Relaxed structures from a DFT study of F on O's site next to Ge on Si's site in SiO2 (P3221)

They can include metastable forms, forms that only their symmetry keeps from distorting, and reference structures, such as a clean host or a free molecule. Many lattices were held, and may come from another functional. Learned potentials proposed many of the starting structures, and made any amorphous part.

A supercell with the defect (1 F, 1 Ge, 47 O and 23 Si atoms, net moment 1 μB), relaxed in r2SCAN:
72
Lattice="0 -8.5203 -5.416 0 8.5203 -5.416 9.8384 0 -5.416" pbc="T T T"
O 8.15 0.655 -13.756
O 8.758 3.162 -13.322
O 6.342 -1.172 -13.219
Si 9.735 4.284 -12.711
Si 9.756 -4.28 -12.609
Si 7.254 -0.002 -12.581
O 8.884 -3.126 -11.889
O 6.3 1.103 -11.899
O 3.348 -0.609 -11.476
O 8.258 -0.604 -11.451
O 5.616 3.587 -11.449
Si 8.668 6.516 -10.943
Si 3.768 -2.017 -10.811
Si 8.768 -1.966 -10.761
Si 6.186 2.25 -10.767
O 7.668 -6.027 -10.209
O 5.245 -1.854 -10.189
O 2.783 2.461 -10.183
O 7.64 2.565 -10.138
O 7.565 5.821 -10.01
O 0.291 1.749 -9.672
O 7.729 -2.478 -9.639
O 2.739 -2.418 -9.63
O 5.215 1.743 -9.574
Si 8.67 -6.511 -9.034
Si 6.257 -2.286 -9.007
Si 1.255 -2.245 -9.033
Si 3.728 1.943 -8.983
Si 8.663 2.032 -9.009
O 5.437 4.766 -8.495
O 0.786 -3.654 -8.398
O 3.161 0.542 -8.418
O 8.137 0.643 -8.39
Ge 6.909 5.749 -8.378
O 5.774 -3.675 -8.345
O 3.789 -5.351 -7.904
O 1.235 -1.136 -7.854
O 6.282 -1.139 -7.868
O 3.699 2.998 -7.755
O 8.753 3.139 -7.822
Si 4.767 -4.263 -7.222
Si 2.189 0.011 -7.241
Si 7.205 0.017 -7.224
Si 4.636 4.194 -7.207
O 8.862 -2.982 -6.8
O 3.865 -3.066 -6.618
O 6.249 1.149 -6.589
O 1.288 1.196 -6.624
O 1.383 -7.449 -6.544
O 3.732 5.339 -6.517
O 0.873 -4.921 -6.078
O 3.094 -0.596 -6.055
O 8.161 -0.57 -6.065
O 5.678 3.651 -6.081
O 0.739 3.69 -6.048
Si 3.736 -1.946 -5.473
Si 1.327 -6.31 -5.403
Si 1.263 2.293 -5.434
Si 6.201 2.269 -5.425
F 5.164 -1.548 -4.945
O 2.733 2.496 -4.804
O 0.241 6.745 -4.774
O 0.38 -1.721 -4.699
O 0.275 1.797 -4.253
O 5.2 1.789 -4.253
O 2.858 -2.494 -4.245
Si 1.403 -2.292 -3.584
Si 3.734 2.023 -3.627
O 0.91 -3.726 -3.034
O 3.228 0.64 -2.973
O 1.466 -1.224 -2.378
Si 2.364 -0.026 -1.784

A supercell with the defect (1 F, 1 Ge, 47 O and 23 Si atoms, net moment 1 μB), relaxed in HSE06:
72
Lattice="0 -8.5203 -5.416 0 8.5203 -5.416 9.8384 0 -5.416" pbc="T T T"
O 8.159 0.663 -13.747
O 8.769 3.165 -13.33
O 6.371 -1.178 -13.221
Si 9.741 4.281 -12.708
Si 9.757 -4.281 -12.608
Si 7.272 -0.009 -12.579
O 8.886 -3.141 -11.874
O 6.316 1.083 -11.888
O 3.354 -0.624 -11.486
O 8.274 -0.615 -11.458
O 5.625 3.566 -11.465
Si 8.66 6.51 -10.948
Si 3.762 -2.026 -10.809
Si 8.766 -1.975 -10.759
Si 6.186 2.236 -10.77
O 7.655 -6.029 -10.195
O 5.228 -1.859 -10.172
O 2.769 2.463 -10.173
O 7.628 2.562 -10.129
O 7.541 5.836 -10.023
O 0.278 1.749 -9.685
O 7.716 -2.473 -9.648
O 2.72 -2.417 -9.642
O 5.202 1.737 -9.589
Si 8.668 -6.509 -9.033
Si 6.254 -2.28 -9.004
Si 1.246 -2.239 -9.034
Si 3.726 1.947 -8.985
Si 8.66 2.036 -9.01
O 5.449 4.783 -8.477
O 0.786 -3.64 -8.384
O 3.163 0.553 -8.41
O 8.141 0.652 -8.384
Ge 6.916 5.754 -8.393
O 5.787 -3.666 -8.332
O 3.8 -5.337 -7.918
O 1.232 -1.119 -7.872
O 6.289 -1.129 -7.876
O 3.715 3.005 -7.765
O 8.758 3.147 -7.834
Si 4.78 -4.264 -7.223
Si 2.187 0.012 -7.247
Si 7.213 0.018 -7.226
Si 4.647 4.193 -7.205
O 8.865 -2.994 -6.792
O 3.886 -3.074 -6.605
O 6.262 1.142 -6.581
O 1.294 1.193 -6.618
O 1.394 -7.463 -6.533
O 3.742 5.325 -6.504
O 0.876 -4.937 -6.093
O 3.082 -0.615 -6.07
O 8.172 -0.579 -6.08
O 5.685 3.639 -6.088
O 0.739 3.68 -6.05
Si 3.73 -1.95 -5.474
Si 1.324 -6.317 -5.404
Si 1.259 2.287 -5.432
Si 6.199 2.262 -5.423
F 5.14 -1.523 -4.93
O 2.72 2.493 -4.793
O 0.22 6.735 -4.766
O 0.369 -1.729 -4.686
O 2.845 -2.501 -4.258
O 0.263 1.795 -4.263
O 5.187 1.787 -4.265
Si 1.401 -2.291 -3.583
Si 3.732 2.029 -3.627
O 0.918 -3.719 -3.02
O 3.236 0.654 -2.959
O 1.478 -1.217 -2.389
Si 2.374 -0.028 -1.784

A supercell with the defect (1 F, 1 Ge, 47 O and 23 Si atoms, net moment 1 μB), relaxed in PBEsol:
72
Lattice="0 -8.5203 -5.416 0 8.5203 -5.416 9.8384 0 -5.416" pbc="T T T"
O 8.145 0.633 -13.776
O 8.739 3.153 -13.303
O 6.341 -1.205 -13.197
Si 9.729 4.287 -12.711
Si 9.737 -4.278 -12.614
Si 7.247 -0.009 -12.582
O 8.853 -3.101 -11.919
O 6.273 1.107 -11.925
O 3.339 -0.584 -11.459
O 8.262 -0.568 -11.428
O 5.613 3.604 -11.435
Si 8.671 6.523 -10.943
Si 3.769 -2.008 -10.813
Si 8.769 -1.951 -10.761
Si 6.185 2.248 -10.773
O 7.688 -6.016 -10.225
O 5.26 -1.839 -10.204
O 2.799 2.478 -10.202
O 7.656 2.561 -10.164
O 7.569 5.8 -10.014
O 0.31 1.74 -9.65
O 7.744 -2.484 -9.626
O 2.755 -2.43 -9.616
O 5.228 1.725 -9.564
Si 8.672 -6.517 -9.031
Si 1.259 -2.251 -9.03
Si 6.257 -2.289 -9.007
Si 3.729 1.94 -8.986
Si 8.663 2.023 -9.011
O 5.452 4.744 -8.508
O 0.781 -3.676 -8.415
O 5.772 -3.696 -8.362
O 3.151 0.529 -8.434
O 8.135 0.621 -8.403
Ge 6.938 5.719 -8.365
O 3.766 -5.356 -7.887
O 1.223 -1.152 -7.83
O 6.263 -1.15 -7.849
O 8.722 3.132 -7.812
O 3.688 2.992 -7.744
Si 4.759 -4.26 -7.222
Si 2.18 0.014 -7.238
Si 7.196 0.018 -7.22
Si 4.636 4.197 -7.209
O 8.857 -2.958 -6.825
O 1.361 -7.429 -6.565
O 3.857 -3.045 -6.632
O 1.265 1.208 -6.637
O 6.231 1.165 -6.604
O 3.719 5.357 -6.539
O 0.852 -4.895 -6.055
O 5.674 3.675 -6.058
O 3.093 -0.568 -6.034
O 8.156 -0.548 -6.043
O 0.732 3.712 -6.028
Si 3.747 -1.93 -5.468
Si 1.326 -6.299 -5.402
Si 1.265 2.301 -5.432
Si 6.204 2.278 -5.421
F 5.185 -1.525 -4.948
O 2.752 2.509 -4.824
O 0.255 6.762 -4.782
O 0.401 -1.72 -4.72
O 2.882 -2.5 -4.229
O 0.296 1.792 -4.23
O 5.219 1.783 -4.231
Si 1.41 -2.3 -3.584
Si 3.736 2.021 -3.626
O 0.915 -3.749 -3.049
O 3.222 0.623 -2.991
O 1.446 -1.234 -2.364
Si 2.351 -0.022 -1.785

A supercell with the defect (1 F, 1 Ge, 47 O and 23 Si atoms, net moment 1 μB), relaxed in RPBE:
72
Lattice="0 -8.5203 -5.416 0 8.5203 -5.416 9.8384 0 -5.416" pbc="T T T"
O 8.145 0.617 -13.797
O 8.722 3.144 -13.288
O 6.284 -1.173 -13.208
Si 9.72 4.288 -12.708
Si 9.744 -4.278 -12.616
Si 7.224 0.006 -12.595
O 6.258 1.145 -11.953
O 8.854 -3.09 -11.935
O 3.329 -0.57 -11.448
O 8.234 -0.557 -11.427
O 5.624 3.642 -11.414
Si 8.68 6.525 -10.929
Si 3.77 -2.003 -10.815
Si 8.765 -1.942 -10.767
Si 6.193 2.267 -10.773
O 7.701 -5.998 -10.239
O 5.275 -1.828 -10.227
O 2.818 2.481 -10.216
O 7.678 2.557 -10.169
O 7.616 5.768 -9.978
O 7.752 -2.498 -9.623
O 2.779 -2.439 -9.596
O 0.324 1.742 -9.644
O 5.246 1.72 -9.558
Si 8.675 -6.518 -9.034
Si 1.269 -2.253 -9.03
Si 6.257 -2.294 -9.014
Si 3.737 1.929 -8.989
Si 8.677 2.009 -9.006
O 3.157 0.507 -8.451
O 5.423 4.726 -8.522
O 0.784 -3.691 -8.435
O 5.761 -3.707 -8.377
O 8.151 0.597 -8.401
Ge 6.907 5.728 -8.342
O 3.762 -5.377 -7.862
O 1.217 -1.162 -7.816
O 6.25 -1.155 -7.846
O 8.725 3.117 -7.796
O 3.668 2.973 -7.732
Si 4.753 -4.257 -7.217
Si 2.181 0.014 -7.24
Si 7.191 0.013 -7.215
Si 4.615 4.191 -7.207
O 8.843 -2.952 -6.825
O 1.346 -7.412 -6.583
O 3.833 -3.039 -6.642
O 1.262 1.218 -6.649
O 6.221 1.173 -6.617
O 3.694 5.361 -6.547
O 0.868 -4.868 -6.044
O 3.102 -0.546 -6.024
O 8.138 -0.543 -6.014
O 0.734 3.726 -6.018
O 5.665 3.688 -6.049
Si 3.746 -1.923 -5.469
Si 1.334 -6.288 -5.405
Si 1.275 2.307 -5.43
Si 6.207 2.283 -5.422
F 5.2 -1.523 -4.965
O 2.769 2.522 -4.826
O 0.285 6.782 -4.798
O 0.404 -1.698 -4.732
O 2.886 -2.496 -4.221
O 0.318 1.775 -4.219
O 5.238 1.771 -4.217
Si 1.402 -2.297 -3.587
Si 3.744 2.012 -3.621
O 0.902 -3.755 -3.061
O 3.224 0.601 -3.006
O 1.423 -1.235 -2.355
Si 2.34 -0.02 -1.788
